Relaxed structures from a DFT study of the perfect screw dislocation in AlSb (F-43m)

They can include metastable forms and reference structures, such as a clean host or a free molecule. Learned potentials proposed many of the starting structures, and made any amorphous part.

A clean dipole's atoms and cell (144 Al and 144 Sb atoms), relaxed in r2SCAN:
288
Lattice="23.0559 -21.3702 2.1854 22.4689 21.3702 -2.1851 0 0 8.7394" pbc="T T T"
Sb 13.464 10.224 -1.03
Al 31.161 11.167 -0.846
Sb 18.531 6.634 -0.659
Al 28.636 7.6 -0.699
Sb 28.637 10.275 -0.665
Al 15.988 11.087 -0.736
Sb 15.983 13.758 -0.664
Sb 26.115 6.701 -0.578
Al 21.052 7.54 -0.572
Sb 21.049 10.214 -0.577
Al 23.568 11.125 -0.551
Al 18.499 14.648 -0.472
Al 26.071 14.709 -0.478
Sb 23.555 13.797 -0.439
Sb 18.447 17.315 -0.227
Sb 26.011 17.379 -0.242
Al 20.95 18.238 -0.156
Sb 2.169 -0.443 0.185
Al 4.673 0.48 0.246
Al 42.628 0.411 0.282
Al 13.62 -3.117 0.431
Sb 40.122 -0.521 0.373
Sb 9.756 -0.431 0.437
Sb 4.63 3.147 0.477
Sb 33.981 -3.943 0.657
Al 7.146 4.04 0.654
Al 37.51 3.953 0.738
Sb 7.144 6.712 0.72
Al 33.983 -6.626 0.92
Al 34.97 0.406 0.862
Sb 37.5 6.634 0.881
Sb 34.978 3.084 0.975
Al 9.668 7.58 0.99
Al 12.192 11.134 1.107
Sb 12.216 3.084 1.211
Al 32.43 7.58 1.195
Al 11.221 -6.626 1.266
Al 12.208 0.407 1.323
Sb 14.738 6.635 1.304
Sb 32.429 10.258 1.294
Al 14.748 3.953 1.449
Sb 8.693 -7.522 1.484
Sb 11.218 -3.943 1.527
Al 29.908 4.04 1.531
Sb 29.906 6.712 1.465
Al 17.261 7.523 1.499
Sb 17.258 10.198 1.47
Al 27.362 11.156 1.547
Sb 22.326 6.666 1.624
Al 24.844 7.578 1.611
Sb 24.841 10.251 1.622
Al 19.779 11.093 1.605
Sb 32.518 -0.431 1.747
Sb 19.821 3.081 1.68
Sb 27.392 3.147 1.708
Al 22.336 3.994 1.73
Sb 19.769 13.764 1.707
Sb 27.353 13.831 1.672
Al 36.381 -3.117 1.758
Sb 17.359 -0.521 1.814
Al 22.281 14.678 1.767
Al 6.045 -3.057 1.876
Al 19.865 0.411 1.904
Al 27.435 0.48 1.939
Sb 24.931 -0.443 2.001
Sb 22.225 17.346 1.997
Al 24.73 18.27 1.989
Sb 22.518 -4.024 2.375
Al 17.464 -3.157 2.39
Al 25.023 -3.1 2.382
Sb 43.911 -0.477 2.422
Sb 5.947 -0.417 2.408
Al 0.894 0.446 2.402
Al 22.63 -17.376 2.641
Al 22.574 -6.693 2.604
Sb 14.954 -4.053 2.62
Sb 30.102 -3.957 2.571
Al 38.816 0.361 2.63
Al 8.455 0.485 2.624
Sb 20.115 -18.289 2.691
Sb 22.619 -14.704 2.747
Sb 25.134 -11.119 2.749
Sb 20.062 -7.607 2.664
Sb 27.646 -7.539 2.699
Al 32.603 -3.017 2.668
Al 25.138 -13.793 2.76
Al 20.072 -10.278 2.767
Al 27.655 -10.214 2.824
Al 30.168 -6.634 2.832
Al 17.554 -13.848 2.872
Sb 17.551 -11.174 2.902
Al 15.001 -6.72 2.865
Sb 36.305 -0.576 2.874
Sb 38.782 3.043 2.868
Sb 8.422 3.152 2.854
Sb 32.723 -11.112 3.077
Al 36.231 7.544 3.111
Sb 35.254 -7.557 3.175
Al 33.694 3.997 3.234
Sb 10.941 6.675 3.224
Al 12.486 -10.237 3.264
Al 10.932 3.998 3.321
Sb 33.703 6.674 3.331
Sb 13.464 10.224 3.34
Sb 12.491 -7.558 3.38
Al 13.469 7.545 3.444
Al 31.161 11.167 3.524
Al 15.988 11.087 3.634
Al 37.763 -6.719 3.692
Al 7.406 -6.634 3.724
Sb 13.543 -0.577 3.681
Sb 16.02 3.044 3.688
Sb 31.184 3.152 3.7
Sb 18.531 6.634 3.71
Al 28.636 7.6 3.671
Sb 28.637 10.275 3.705
Sb 15.983 13.758 3.706
Al 18.539 3.958 3.83
Sb 26.115 6.701 3.792
Al 21.052 7.54 3.798
Sb 21.049 10.214 3.793
Al 23.567 11.125 3.818
Sb 37.716 -4.052 3.938
Al 9.842 -3.017 3.886
Al 16.053 0.361 3.926
Al 31.217 0.485 3.93
Sb 23.61 3.115 3.935
Al 26.123 4.03 3.887
Sb 23.554 13.797 3.931
Al 18.499 14.648 3.898
Al 26.07 14.709 3.892
Sb 7.34 -3.957 3.984
Sb 21.148 -0.477 4.134
Sb 28.709 -0.417 4.147
Sb 18.447 17.315 4.143
Sb 26.011 17.379 4.127
Al 40.227 -3.158 4.167
Al 23.656 0.446 4.154
Al 20.95 18.238 4.214
Al 21.243 -3.133 4.527
Sb 18.74 -4.056 4.599
Sb 26.304 -3.991 4.613
Sb 2.169 -0.443 4.554
Al 4.673 0.48 4.616
Al 28.807 -3.057 4.679
Sb 40.122 -0.521 4.743
Al 42.628 0.411 4.652
Sb 23.904 -18.255 4.805
Sb 23.847 -7.573 4.81
Al 18.792 -6.722 4.843
Al 26.363 -6.661 4.848
Al 13.62 -3.116 4.801
Sb 9.756 -0.431 4.807
Sb 4.63 3.147 4.847
Al 18.832 -17.412 4.911
Al 26.417 -17.34 4.853
Sb 26.409 -14.669 4.949
Al 21.346 -13.83 4.943
Sb 21.342 -11.157 4.948
Al 23.86 -10.245 4.923
Sb 18.825 -14.736 5.031
Sb 28.93 -11.095 5.036
Sb 16.277 -7.613 5.036
Sb 33.981 -3.943 5.027
Al 7.146 4.04 5.024
Al 28.93 -13.77 5.07
Al 16.281 -10.284 5.108
Sb 31.455 -7.522 5.071
Al 37.51 3.953 5.107
Sb 7.144 6.712 5.09
Al 31.454 -10.203 5.217
Al 34.97 0.406 5.231
Al 33.983 -6.626 5.29
Sb 34.978 3.084 5.344
Sb 37.5 6.634 5.251
Sb 13.757 -11.147 5.401
Al 9.668 7.581 5.36
Al 12.192 11.134 5.476
Al 11.221 -6.627 5.636
Sb 12.216 3.084 5.58
Al 32.43 7.58 5.565
Al 12.208 0.407 5.694
Sb 14.738 6.635 5.674
Sb 32.429 10.258 5.664
Al 14.748 3.953 5.818
Sb 29.906 6.712 5.835
Sb 17.258 10.198 5.839
Sb 8.693 -7.522 5.854
Sb 11.218 -3.943 5.897
Al 29.908 4.04 5.9
Al 17.261 7.523 5.869
Al 27.362 11.156 5.916
Sb 22.326 6.666 5.994
Al 24.844 7.578 5.98
Sb 24.841 10.251 5.992
Al 19.779 11.093 5.974
Sb 27.353 13.831 6.041
Al 36.381 -3.117 6.127
Sb 32.518 -0.431 6.117
Sb 19.821 3.081 6.05
Sb 27.392 3.147 6.078
Al 22.336 3.994 6.1
Sb 19.769 13.764 6.077
Al 22.281 14.678 6.136
Al 6.046 -3.057 6.245
Sb 17.359 -0.521 6.184
Al 19.865 0.411 6.274
Al 27.435 0.48 6.309
Sb 24.931 -0.443 6.37
Sb 22.225 17.346 6.366
Al 24.73 18.27 6.359
Sb 22.518 -4.024 6.745
Al 17.464 -3.157 6.76
Al 25.023 -3.1 6.751
Sb 43.911 -0.477 6.792
Sb 5.947 -0.417 6.778
Al 0.894 0.446 6.771
Sb 30.102 -3.957 6.941
Al 22.63 -17.376 7.01
Sb 20.062 -7.607 7.034
Al 22.574 -6.693 6.974
Sb 14.954 -4.053 6.99
Al 32.604 -3.017 7.038
Al 38.816 0.361 7
Al 8.455 0.485 6.994
Sb 20.115 -18.289 7.061
Sb 22.62 -14.704 7.117
Al 25.138 -13.793 7.13
Sb 25.134 -11.119 7.119
Al 20.072 -10.278 7.137
Sb 27.646 -7.539 7.069
Al 17.554 -13.848 7.242
Al 27.655 -10.214 7.194
Al 15 -6.72 7.235
Al 30.168 -6.634 7.202
Sb 36.305 -0.576 7.244
Sb 38.782 3.043 7.238
Sb 8.422 3.152 7.224
Sb 17.551 -11.174 7.272
Sb 32.723 -11.112 7.446
Sb 35.254 -7.557 7.545
Al 36.231 7.544 7.481
Al 12.486 -10.237 7.634
Al 33.694 3.997 7.604
Sb 10.941 6.675 7.594
Al 10.932 3.998 7.691
Sb 33.703 6.674 7.701
Sb 12.491 -7.558 7.75
Al 13.469 7.545 7.814
Al 37.763 -6.719 8.062
Al 7.406 -6.634 8.093
Sb 13.543 -0.577 8.051
Sb 16.02 3.044 8.057
Sb 31.184 3.152 8.07
Al 18.539 3.958 8.2
Sb 37.716 -4.052 8.308
Al 9.842 -3.017 8.256
Al 16.053 0.361 8.296
Al 31.216 0.485 8.299
Sb 23.61 3.115 8.305
Al 26.123 4.03 8.257
Sb 7.34 -3.957 8.353
Al 40.227 -3.157 8.537
Sb 21.148 -0.477 8.504
Sb 28.709 -0.418 8.517
Al 23.656 0.446 8.523
Al 21.243 -3.133 8.897
Sb 18.74 -4.056 8.968
Sb 26.304 -3.991 8.982
Al 28.807 -3.057 9.049
Sb 23.904 -18.255 9.175
Al 26.417 -17.34 9.223
Sb 23.847 -7.573 9.179
Al 18.792 -6.722 9.212
Al 26.363 -6.661 9.218
Al 18.832 -17.412 9.28
Sb 26.409 -14.669 9.318
Al 21.346 -13.83 9.313
Sb 21.342 -11.157 9.318
Al 23.861 -10.245 9.292
Sb 18.825 -14.736 9.4
Al 28.93 -13.77 9.439
Sb 28.93 -11.095 9.406
Sb 16.277 -7.613 9.405
Sb 31.455 -7.522 9.441
Al 16.281 -10.284 9.477
Al 31.454 -10.203 9.586
Sb 13.757 -11.147 9.771

A clean dipole's atoms and cell (144 Al and 144 Sb atoms), relaxed in r2SCAN:
288
Lattice="23.1305 -21.4068 2.1848 22.4975 21.4068 -2.1847 0 0 8.7394" pbc="T T T"
Al 32.787 11.141 -1.064
Sb 15.074 10.172 -0.813
Sb 30.248 10.307 -0.823
Al 15.067 7.498 -0.731
Al 27.699 14.768 -0.651
Sb 20.157 6.669 -0.55
Sb 27.733 6.727 -0.613
Sb 22.665 10.26 -0.576
Al 17.593 11.084 -0.648
Al 25.186 11.174 -0.619
Sb 17.593 13.76 -0.61
Sb 25.177 13.851 -0.551
Al 22.675 7.584 -0.529
Al 20.109 14.675 -0.515
Al 20.188 3.997 -0.39
Sb 20.085 17.348 -0.354
Al 22.593 18.278 -0.327
Al 44.353 0.439 0.025
Sb 22.506 20.944 -0.031
Al 6.315 0.518 0.114
Sb 27.991 -3.979 0.43
Al 15.365 -3.208 0.419
Al 32.647 0.633 0.387
Sb 6.203 3.175 0.422
Al 30.511 -3.056 0.542
Al 39.177 3.93 0.472
Sb 36.658 2.987 0.661
Al 8.726 4.018 0.685
Al 12.854 -6.856 0.842
Sb 12.895 -4.219 0.767
Sb 8.727 6.703 0.802
Sb 33.102 -7.563 0.911
Al 34.068 7.569 0.976
Sb 11.255 10.234 1.072
Sb 34.073 10.249 1.075
Sb 10.294 -7.588 1.227
Al 11.252 7.551 1.174
Al 35.616 -6.696 1.313
Sb 31.515 6.81 1.326
Al 13.793 11.077 1.325
Sb 35.601 -3.992 1.409
Al 31.528 4.165 1.406
Al 28.988 11.192 1.405
Sb 13.847 3.038 1.451
Sb 16.351 6.632 1.499
Sb 26.462 10.294 1.55
Sb 28.988 13.874 1.487
Al 7.68 -3.012 1.636
Al 18.873 7.538 1.612
Al 26.467 7.617 1.58
Sb 18.866 10.213 1.554
Al 21.386 11.127 1.61
Al 16.314 14.649 1.56
Sb 5.17 -3.959 1.722
Al 38.141 -3.183 1.728
Sb 29.04 3.158 1.722
Al 16.364 3.955 1.661
Sb 23.949 6.703 1.663
Sb 21.375 13.801 1.665
Al 23.892 14.718 1.657
Sb 21.462 3.105 1.83
Al 23.973 4.028 1.819
Sb 23.857 17.389 1.832
Sb 11.66 -0.615 1.896
Sb 37.992 -0.521 2.081
Al 14.098 0.413 2.096
Al 28.981 0.475 2.077
Sb 19.057 -0.491 2.207
Sb 26.503 -0.433 2.164
Al 21.558 0.44 2.151
Al 40.525 0.409 2.186
Al 2.492 0.477 2.178
Sb 7.583 -0.37 2.284
Sb 21.777 -18.301 2.505
Al 24.289 -17.373 2.516
Sb 24.172 -4.019 2.498
Al 19.131 -3.161 2.485
Sb 16.622 -4.08 2.62
Al 26.681 -3.087 2.55
Sb 40.467 3.066 2.613
Al 4.945 4.057 2.624
Sb 24.26 -14.7 2.668
Al 19.185 -13.878 2.716
Al 26.779 -13.791 2.749
Al 21.7 -10.285 2.72
Sb 21.691 -7.609 2.665
Al 24.208 -6.691 2.673
Sb 16.661 -14.794 2.826
Sb 19.179 -11.2 2.775
Sb 26.777 -11.113 2.78
Sb 29.301 -7.518 2.844
Al 16.632 -6.754 2.769
Sb 31.857 -3.949 2.848
Al 29.296 -10.194 2.93
Al 11.54 -3.176 2.864
Al 14.113 -10.321 3.005
Sb 14.117 -7.651 3.028
Al 31.838 -6.641 3.042
Sb 9.998 3.278 2.97
Al 35.36 3.952 2.966
Al 32.665 0.661 3.109
Sb 35.361 6.638 3.089
Al 32.791 11.159 3.309
Al 9.852 0.663 3.405
Sb 12.547 6.645 3.425
Sb 36.929 -7.658 3.486
Al 9.024 -6.645 3.472
Sb 32.811 3.275 3.545
Al 12.547 3.956 3.548
Al 34.355 -3.174 3.649
Al 15.071 7.531 3.643
Al 30.256 7.629 3.568
Sb 15.062 10.213 3.561
Sb 30.257 10.306 3.566
Sb 9.042 -3.952 3.666
Al 17.59 11.097 3.722
Al 27.695 14.755 3.709
Sb 20.149 6.656 3.819
Sb 27.735 6.735 3.759
Al 22.668 7.575 3.838
Sb 22.661 10.251 3.792
Al 25.182 11.164 3.75
Sb 17.582 13.773 3.759
Sb 25.175 13.84 3.816
Sb 39.435 -4.083 3.894
Sb 17.654 3.06 3.901
Al 27.76 4.06 3.891
Al 20.1 14.686 3.856
Al 41.944 -3.162 4.029
Al 3.866 -3.083 3.963
Sb 25.249 3.145 4.021
Al 20.174 3.982 3.98
Sb 20.07 17.36 4.021
Al 22.58 18.286 4.048
Sb 30.396 -0.371 4.23
Sb 41.87 -0.492 4.306
Sb 3.689 -0.43 4.35
Al 17.711 0.406 4.328
Al 25.307 0.478 4.335
Sb 15.177 -0.522 4.434
Sb 22.823 -0.461 4.36
Al 36.913 0.414 4.419
Al 44.371 0.439 4.363
Al 6.167 0.476 4.438
Sb 22.479 20.952 4.358
Sb 34.475 -0.615 4.619
Sb 25.564 -18.264 4.677
Al 20.49 -17.423 4.72
Sb 20.402 -4.056 4.684
Al 22.91 -3.127 4.657
Al 20.426 -6.729 4.845
Sb 27.982 -3.959 4.795
Al 15.326 -3.184 4.787
Sb 6.226 3.159 4.794
Sb 20.465 -14.747 4.881
Sb 28.05 -14.677 4.94
Al 22.985 -13.828 4.861
Sb 22.977 -11.151 4.907
Al 25.5 -10.236 4.949
Sb 17.911 -7.644 4.939
Sb 25.493 -7.558 4.881
Al 30.493 -3.013 4.879
Al 39.179 3.955 4.859
Al 17.913 -10.319 4.977
Al 28.014 -6.638 4.986
Al 15.394 -13.901 5.056
Al 30.57 -13.785 5.13
Sb 15.395 -11.229 5.14
Sb 30.569 -11.112 5.132
Sb 12.786 -3.993 5.105
Sb 36.662 3.039 5.065
Al 8.714 4.166 5.11
Al 12.801 -6.696 5.203
Sb 8.701 6.811 5.19
Sb 33.107 -7.587 5.285
Al 34.066 7.549 5.337
Al 33.102 -10.264 5.39
Sb 11.259 10.247 5.445
Sb 34.069 10.232 5.437
Al 11.254 7.568 5.541
Sb 10.287 -7.562 5.606
Al 35.668 -6.857 5.671
Sb 35.709 -4.22 5.746
Sb 31.541 6.703 5.711
Al 13.792 11.089 5.73
Al 31.54 4.018 5.829
Al 28.974 11.204 5.772
Sb 13.844 2.988 5.853
Sb 16.346 6.613 5.863
Sb 18.865 10.21 5.919
Sb 26.456 10.289 5.921
Sb 28.971 13.877 5.861
Al 16.315 14.645 5.945
Al 7.697 -3.057 5.971
Al 16.363 3.931 6.038
Sb 23.942 6.704 6.032
Al 18.869 7.532 5.981
Al 26.461 7.612 5.951
Al 21.387 11.126 5.977
Sb 21.381 13.803 6.028
Al 23.9 14.723 6.023
Sb 5.176 -3.978 6.081
Al 38.179 -3.21 6.095
Al 9.832 0.632 6.127
Sb 29.017 3.176 6.092
Sb 21.46 3.104 6.196
Al 23.971 4.031 6.183
Sb 23.872 17.398 6.193
Al 29.129 0.518 6.4
Sb 19.05 -0.5 6.508
Sb 38.249 -0.543 6.48
Sb 26.617 -0.415 6.529
Al 21.538 0.437 6.49
Sb 7.445 -0.432 6.568
Al 40.699 0.414 6.561
Al 2.486 0.476 6.591
Al 13.99 0.374 6.672
Al 19.119 -3.165 6.84
Sb 21.777 -18.304 6.868
Al 24.289 -17.381 6.88
Sb 24.188 -4.007 6.876
Al 26.7 -3.074 6.929
Sb 24.263 -14.707 7.035
Sb 21.698 -7.6 7.041
Al 24.217 -6.682 7.046
Sb 16.612 -4.092 6.964
Sb 40.495 3.064 6.975
Al 4.941 4.056 6.969
Al 19.19 -13.866 7.089
Al 26.782 -13.794 7.119
Sb 26.773 -11.119 7.148
Al 21.705 -10.276 7.093
Al 16.629 -6.765 7.125
Sb 16.669 -14.775 7.21
Sb 19.185 -11.19 7.151
Sb 29.29 -7.545 7.206
Sb 31.811 -3.972 7.184
Al 14.105 -10.328 7.339
Al 29.299 -10.224 7.291
Sb 14.105 -7.652 7.329
Sb 9.994 3.119 7.256
Al 31.816 -6.654 7.399
Al 11.544 -3.289 7.439
Al 35.317 3.955 7.37
Sb 35.343 6.642 7.467
Sb 11.641 -0.64 7.639
Sb 34.455 -0.641 7.615
Al 34.357 -3.291 7.815
Sb 12.529 6.636 7.787
Sb 36.922 -7.645 7.925
Al 9.003 -6.65 7.855
Al 12.502 3.951 7.885
Al 30.245 7.64 7.898
Sb 32.808 3.122 7.998
Sb 8.998 -3.969 8.07
Sb 39.427 -4.09 8.29
Al 3.886 -3.077 8.325
Sb 17.679 3.07 8.279
Al 27.753 4.053 8.286
Al 41.934 -3.164 8.415
Sb 25.239 3.143 8.388
Al 36.804 0.373 8.581
Sb 22.795 -0.457 8.712
Sb 41.864 -0.5 8.748
Sb 3.804 -0.418 8.725
Sb 30.259 -0.43 8.685
Al 17.885 0.419 8.693
Al 25.299 0.474 8.664
Sb 15.435 -0.541 8.774
Sb 20.386 -4.049 9.049
Al 22.896 -3.123 9.021
Sb 25.556 -18.262 9.052
Al 20.505 -17.412 9.089
Sb 20.474 -14.741 9.249
Al 22.991 -13.826 9.228
Al 20.415 -6.724 9.213
Sb 28.052 -14.675 9.313
Sb 22.981 -11.152 9.276
Al 17.902 -10.314 9.348
Al 25.501 -10.24 9.32
Sb 17.896 -7.637 9.311
Sb 25.493 -7.565 9.253
Al 15.377 -13.884 9.43
Al 28.014 -6.653 9.354
Al 30.564 -13.759 9.542
Sb 15.373 -11.2 9.51
Sb 30.569 -11.088 9.523
Al 33.109 -10.25 9.763

A clean dipole's atoms and cell (144 Al and 144 Sb atoms), relaxed in r2SCAN:
288
Lattice="23.3031 -21.4255 2.1849 22.3571 21.4255 -2.1849 0 0 8.7394" pbc="T T T"
Sb 13.464 10.202 -0.976
Al 31.213 11.284 -0.752
Al 28.669 7.682 -0.693
Al 16.03 10.935 -0.741
Sb 26.151 6.74 -0.605
Al 21.06 7.535 -0.61
Sb 21.055 10.216 -0.562
Sb 28.679 10.366 -0.617
Sb 16.068 13.567 -0.649
Al 23.572 11.152 -0.515
Al 18.513 14.631 -0.392
Sb 23.537 13.83 -0.342
Al 26.042 14.788 -0.346
Sb 18.522 17.306 -0.05
Sb 25.879 17.445 0.047
Al 20.961 18.28 0.045
Sb 2.122 -0.428 0.372
Al 4.634 0.496 0.433
Al 42.701 0.39 0.483
Sb 40.183 -0.548 0.634
Sb 4.594 3.175 0.579
Sb 11.8 -4.009 0.67
Sb 9.621 -0.331 0.665
Al 7.091 4.136 0.742
Sb 7.093 6.802 0.729
Al 32.258 -2.762 0.764
Al 12.149 0.482 0.925
Al 37.569 3.956 0.862
Sb 37.575 6.635 0.928
Al 9.632 7.646 0.894
Al 11.448 -6.666 1.021
Sb 12.188 3.155 0.98
Al 34.223 -6.678 1.142
Al 35.007 0.52 1.225
Sb 35.025 3.185 1.191
Al 12.168 11.106 1.165
Al 14.731 3.944 1.315
Sb 14.74 6.625 1.255
Al 32.463 7.642 1.297
Sb 32.458 10.321 1.383
Sb 34.448 -4.014 1.453
Sb 32.465 -0.217 1.481
Al 29.93 4.12 1.477
Sb 29.927 6.791 1.475
Al 17.274 7.479 1.465
Sb 17.277 10.151 1.498
Sb 8.887 -7.441 1.621
Sb 17.316 -0.589 1.579
Sb 19.828 3.042 1.557
Sb 27.426 3.175 1.604
Al 22.348 3.986 1.624
Sb 22.347 6.667 1.577
Al 24.867 7.606 1.586
Sb 24.866 10.287 1.649
Al 19.788 11.08 1.633
Al 27.381 11.242 1.594
Al 19.848 0.361 1.716
Al 27.466 0.496 1.715
Sb 24.956 -0.429 1.809
Sb 19.761 13.756 1.794
Sb 27.364 13.921 1.78
Al 22.261 14.703 1.877
Sb 30.164 -3.913 2.031
Al 25.085 -3.095 2.109
Sb 22.614 -4.059 2.152
Sb 22.14 17.366 2.221
Al 17.544 -3.195 2.327
Al 24.611 18.33 2.264
Al 6.02 -3.038 2.389
Al 22.735 -6.722 2.495
Sb 20.235 -7.668 2.577
Sb 27.838 -7.506 2.588
Al 30.357 -6.544 2.639
Sb 44.01 -0.496 2.613
Sb 5.881 -0.374 2.628
Al 0.855 0.459 2.587
Al 22.831 -17.429 2.746
Sb 25.341 -11.136 2.722
Al 20.263 -10.344 2.739
Sb 20.312 -18.362 2.819
Sb 22.824 -14.751 2.793
Al 25.344 -13.816 2.786
Al 27.857 -10.184 2.772
Al 8.376 0.544 2.836
Al 41.361 3.926 2.843
Al 17.752 -13.943 2.905
Sb 17.752 -11.272 2.873
Al 38.801 0.319 2.904
Sb 8.376 3.219 2.922
Sb 32.93 -11.102 2.991
Al 15.192 -6.904 2.958
Al 12.88 -3.085 2.961
Sb 38.826 3.017 3.002
Al 10.913 4.06 3.135
Sb 10.915 6.738 3.114
Al 12.641 -10.321 3.208
Sb 12.638 -7.65 3.193
Sb 38.077 -4.259 3.2
Sb 13.393 -0.447 3.167
Al 36.286 7.522 3.154
Sb 35.469 -7.649 3.364
Sb 15.247 -4.259 3.355
Sb 36.224 -0.445 3.388
Al 33.74 4.053 3.422
Sb 33.739 6.729 3.443
Al 13.462 7.539 3.4
Sb 13.454 10.22 3.387
Al 38.022 -6.904 3.598
Al 35.711 -3.084 3.594
Sb 15.996 3.01 3.555
Sb 31.204 3.216 3.634
Al 15.972 11.106 3.627
Al 31.197 11.272 3.616
Al 15.97 0.314 3.652
Al 31.205 0.541 3.72
Al 18.538 3.899 3.715
Sb 18.554 6.576 3.653
Al 28.657 7.697 3.671
Sb 15.95 13.808 3.72
Sb 23.638 3.133 3.824
Al 26.156 4.057 3.79
Sb 26.147 6.739 3.764
Al 21.068 7.523 3.76
Sb 21.068 10.202 3.809
Sb 28.661 10.373 3.751
Al 7.527 -6.544 3.916
Sb 21.177 -0.491 3.943
Sb 28.71 -0.376 3.928
Al 23.581 11.141 3.853
Al 23.683 0.46 3.969
Sb 23.549 13.814 4.025
Al 18.473 14.66 3.976
Al 26.051 14.776 4.018
Al 40.374 -3.195 4.228
Al 28.85 -3.04 4.168
Sb 26.353 -3.984 4.324
Al 21.432 -3.143 4.326
Sb 18.287 17.328 4.265
Sb 18.994 -4.12 4.421
Sb 25.852 17.426 4.413
Al 20.805 18.276 4.393
Sb 7.334 -3.913 4.524
Sb 24.011 -7.596 4.713
Al 26.517 -6.641 4.716
Sb 2.126 -0.429 4.749
Al 18.985 -6.796 4.763
Al 42.677 0.359 4.834
Al 4.636 0.497 4.841
Sb 24.114 -18.294 4.916
Al 26.632 -17.368 4.95
Sb 21.529 -11.21 4.934
Al 24.045 -10.274 4.886
Sb 31.717 -7.438 4.935
Sb 26.626 -14.686 4.977
Al 21.534 -13.892 4.982
Sb 29.149 -11.045 4.99
Sb 16.539 -7.861 5.02
Sb 40.146 -0.59 4.976
Sb 4.596 3.177 4.953
Sb 19.009 -14.811 5.089
Al 29.136 -13.723 5.069
Al 16.501 -10.494 5.112
Al 31.687 -10.137 5.124
Sb 11.619 -4.013 5.104
Sb 9.635 -0.217 5.075
Al 7.101 4.124 5.079
Sb 7.099 6.796 5.082
Al 37.562 3.947 5.245
Sb 13.935 -11.231 5.348
Al 12.178 0.521 5.33
Sb 37.57 6.629 5.306
Al 9.636 7.649 5.259
Al 11.393 -6.676 5.414
Sb 12.196 3.184 5.364
Al 34.278 -6.664 5.535
Al 12.182 11.11 5.547
Al 34.98 0.482 5.632
Sb 35.019 3.156 5.576
Sb 14.745 6.638 5.623
Al 14.739 3.959 5.691
Al 32.465 7.653 5.661
Sb 32.466 10.334 5.745
Al 9.428 -2.762 5.792
Al 29.923 4.14 5.814
Sb 29.926 6.807 5.826
Al 17.28 7.489 5.798
Sb 17.282 10.161 5.793
Sb 34.631 -4.008 5.886
Sb 17.353 -0.549 5.923
Sb 32.452 -0.331 5.891
Sb 19.838 3.061 5.933
Sb 8.851 -7.461 5.997
Sb 27.425 3.178 5.976
Al 22.357 3.992 5.998
Sb 22.348 6.668 5.955
Al 24.866 7.6 5.959
Sb 24.856 10.276 6.027
Al 19.789 11.091 5.986
Al 27.37 11.219 5.974
Al 19.87 0.388 6.079
Al 27.464 0.498 6.122
Sb 19.766 13.769 6.136
Sb 24.952 -0.427 6.183
Sb 27.335 13.889 6.161
Al 22.269 14.71 6.23
Sb 15.338 -4.285 6.288
Sb 30.048 -3.998 6.389
Al 17.713 -3.159 6.517
Al 25.083 -3.093 6.489
Sb 22.125 17.377 6.531
Sb 22.598 -4.049 6.578
Al 24.609 18.332 6.62
Al 5.977 -3.104 6.727
Al 22.741 -6.716 6.879
Al 32.372 -2.826 6.894
Sb 20.239 -7.658 6.974
Sb 27.807 -7.536 6.952
Al 30.322 -6.603 7.01
Sb 43.98 -0.493 6.981
Sb 5.927 -0.406 6.999
Al 0.836 0.446 6.952
Al 22.82 -17.444 7.114
Sb 25.328 -11.152 7.084
Al 20.26 -10.336 7.124
Al 27.841 -10.206 7.142
Al 15.213 -6.865 7.12
Sb 20.299 -18.387 7.173
Sb 22.816 -14.765 7.157
Al 25.335 -13.83 7.151
Al 13.079 -3.151 7.183
Al 8.385 0.665 7.234
Al 41.372 3.896 7.21
Al 17.748 -13.94 7.314
Sb 17.752 -11.267 7.318
Al 38.822 0.294 7.276
Sb 8.353 3.308 7.307
Sb 32.94 -11.094 7.363
Sb 38.836 2.996 7.371
Sb 12.675 -7.642 7.529
Sb 13.433 -0.487 7.529
Al 10.907 4.078 7.511
Sb 10.912 6.749 7.485
Al 36.296 7.55 7.524
Al 12.655 -10.314 7.563
Sb 35.505 -7.643 7.766
Sb 36.262 -0.489 7.766
Al 33.74 4.085 7.784
Sb 33.748 6.758 7.809
Al 13.459 7.532 7.773
Sb 16.006 3.003 7.923
Al 15.993 0.299 8.019
Sb 31.186 3.312 7.988
Sb 18.537 6.612 8.023
Al 35.908 -3.153 8.114
Al 31.217 0.668 8.06
Al 18.535 3.923 8.085
Al 38.043 -6.865 8.176
Sb 23.638 3.122 8.196
Al 26.156 4.059 8.162
Al 7.492 -6.603 8.286
Sb 21.154 -0.498 8.315
Sb 28.758 -0.404 8.296
Al 23.669 0.445 8.344
Al 9.542 -2.826 8.402
Al 28.807 -3.101 8.568
Sb 26.325 -3.997 8.698
Al 21.281 -3.153 8.718
Sb 18.762 -4.097 8.846
Al 40.543 -3.158 8.779
Sb 7.218 -3.998 8.907
Sb 38.168 -4.285 9.008
Sb 24.022 -7.611 9.086
Al 18.947 -6.765 9.135
Al 26.522 -6.647 9.093
Sb 24.107 -18.302 9.285
Al 26.626 -17.367 9.319
Sb 26.618 -14.687 9.346
Al 21.54 -13.902 9.35
Sb 21.541 -11.223 9.301
Al 24.054 -10.285 9.257
Sb 31.681 -7.465 9.298
Al 29.136 -13.749 9.435
Sb 29.137 -11.068 9.358
Sb 16.424 -7.615 9.391
Sb 19.028 -14.852 9.456
Al 16.447 -10.316 9.483
Al 31.67 -10.159 9.493
Sb 13.929 -11.198 9.723
